Relaxed structures: Cmce Bi2TeO6(010) on Fm-3m NaCl(100)

1 cell of Bi2TeO6(010) on 2 of NaCl(100), with [001] along [001]; the film is strained by +3.5% and +3.3% in the plane and −3.1% along its normal. The learned potential PET-MAD placed the film on the substrate, for up to three pairs of terminations. DFT then relaxed up to 6 Å on each side of the interface, with the rest of the substrate held and the rest of the film rigid, and the same atoms of each slab alone.

The interface (12 Bi, 14 Cl, 14 Na, 36 O and 6 Te atoms), relaxed in r2SCAN+rVV10:
82
Lattice="3.9255 3.9255 0 -3.9255 3.9255 0 0 0 56" pbc="T T F"
Cl -1.96 1.96 6.535
Cl -1.96 5.886 6.535
Na -3.922 3.925 6.641
Na 0.003 3.925 6.641
Na -1.952 1.968 9.348
Na -1.952 5.893 9.348
Cl -3.923 3.925 9.38
Cl 0.002 3.925 9.38
Na 0 0 12.147
Cl -1.963 1.963 12.147
Cl 1.963 1.963 12.147
Na 0 3.926 12.147
Cl 0 0 14.922
Na -1.963 1.963 14.922
Na 1.963 1.963 14.922
Cl 0 3.926 14.922
Na 0 0 17.698
Cl -1.963 1.963 17.698
Cl 1.963 1.963 17.698
Na 0 3.926 17.698
Cl 0.04 0.045 20.49
Na 2.004 2.008 20.475
Cl -0.041 3.89 20.488
Na 1.921 5.851 20.474
Cl 2.134 2.17 23.269
Na -0.145 3.781 23.283
Na -3.772 4.078 23.289
Cl 1.766 5.723 23.259
O 0.161 1.147 25.346
O -1.144 3.77 25.332
Bi -1.51 1.976 26.273
Bi -1.963 5.443 26.263
O 0.18 2.917 27.531
O -2.864 3.741 27.532
O 2.526 3.559 28.779
O 0.392 5.35 28.854
Te -3.383 3.424 29.308
Te 0.536 3.393 29.312
O 0.696 1.434 29.772
O -1.411 3.264 29.825
O 0.881 3.629 31.124
O 0.203 7.107 31.116
Bi 2.459 5.306 32.074
Bi -1.353 5.419 32.079
O 0.548 1.441 33.277
O -1.41 3.4 33.301
O 2.511 3.402 33.343
O 0.551 5.362 33.321
Bi 0.495 3.34 34.547
Bi -3.325 3.461 34.54
O -1.076 1.667 35.496
O -1.759 5.14 35.503
O 0.55 5.378 36.839
O 2.511 3.412 36.948
Te -1.413 1.451 37.304
Te -1.412 5.373 37.305
O -1.408 3.413 37.673
O 0.549 1.442 37.771
O 2.165 5.144 39.106
O -1.082 5.592 39.114
Bi 0.61 3.456 40.069
Bi 0.496 7.268 40.065
O 0.552 1.438 41.291
O -1.414 3.404 41.268
O 2.514 3.4 41.311
O 0.548 5.364 41.333
Bi -1.363 1.498 42.531
Bi -1.468 5.303 42.538
O 0.204 3.177 43.493
O -3.039 3.63 43.486
O 2.517 3.222 44.832
O 0.741 5.356 44.896
Te -3.363 3.393 45.313
Te 0.547 3.399 45.316
O 0.362 1.422 45.744
O -1.397 3.584 45.826
O 0.98 3.683 47.14
O 0.219 6.936 47.137
Bi 2.105 5.198 48.327
Bi -1.262 5.773 48.328
O 2.627 3.56 49.442
O 0.386 5.242 49.426

The strained slab of Cmce Bi2TeO6(010) alone (12 Bi, 36 O and 6 Te atoms), relaxed in r2SCAN+rVV10:
54
Lattice="3.9255 3.9255 0 -3.9255 3.9255 0 0 0 38.4" pbc="T T F"
O 0.399 1.376 7.101
O -1.357 3.546 7.086
Bi -1.268 1.843 8.19
Bi -1.82 5.2 8.194
O 0.217 3.026 9.384
O -2.962 3.681 9.38
O 2.522 3.588 10.707
O 0.356 5.352 10.796
Te -3.386 3.405 11.195
Te 0.555 3.397 11.199
O 0.727 1.436 11.605
O -1.416 3.233 11.673
O 0.878 3.633 13.016
O 0.199 7.11 13.008
Bi 2.456 5.309 13.966
Bi -1.356 5.422 13.971
O 0.545 1.445 15.169
O -1.413 3.404 15.193
O 2.507 3.405 15.235
O 0.548 5.366 15.213
Bi 0.492 3.343 16.44
Bi -3.329 3.465 16.432
O -1.079 1.671 17.388
O -1.762 5.144 17.395
O 0.547 5.382 18.731
O 2.508 3.416 18.84
Te -1.416 1.454 19.196
Te -1.415 5.377 19.198
O -1.411 3.417 19.565
O 0.546 1.446 19.663
O 2.162 5.147 20.998
O -1.085 5.596 21.007
Bi 0.606 3.459 21.961
Bi 0.493 7.272 21.957
O 0.549 1.441 23.183
O -1.418 3.408 23.16
O 2.511 3.403 23.203
O 0.545 5.368 23.226
Bi -1.366 1.502 24.423
Bi -1.471 5.306 24.43
O 0.201 3.181 25.385
O -3.042 3.633 25.378
O 2.514 3.226 26.725
O 0.737 5.36 26.788
Te -3.366 3.397 27.205
Te 0.543 3.403 27.208
O 0.359 1.426 27.636
O -1.4 3.588 27.718
O 0.976 3.687 29.032
O 0.216 6.939 29.029
Bi 2.102 5.202 30.219
Bi -1.265 5.777 30.22
O 2.624 3.564 31.334
O 0.382 5.245 31.319
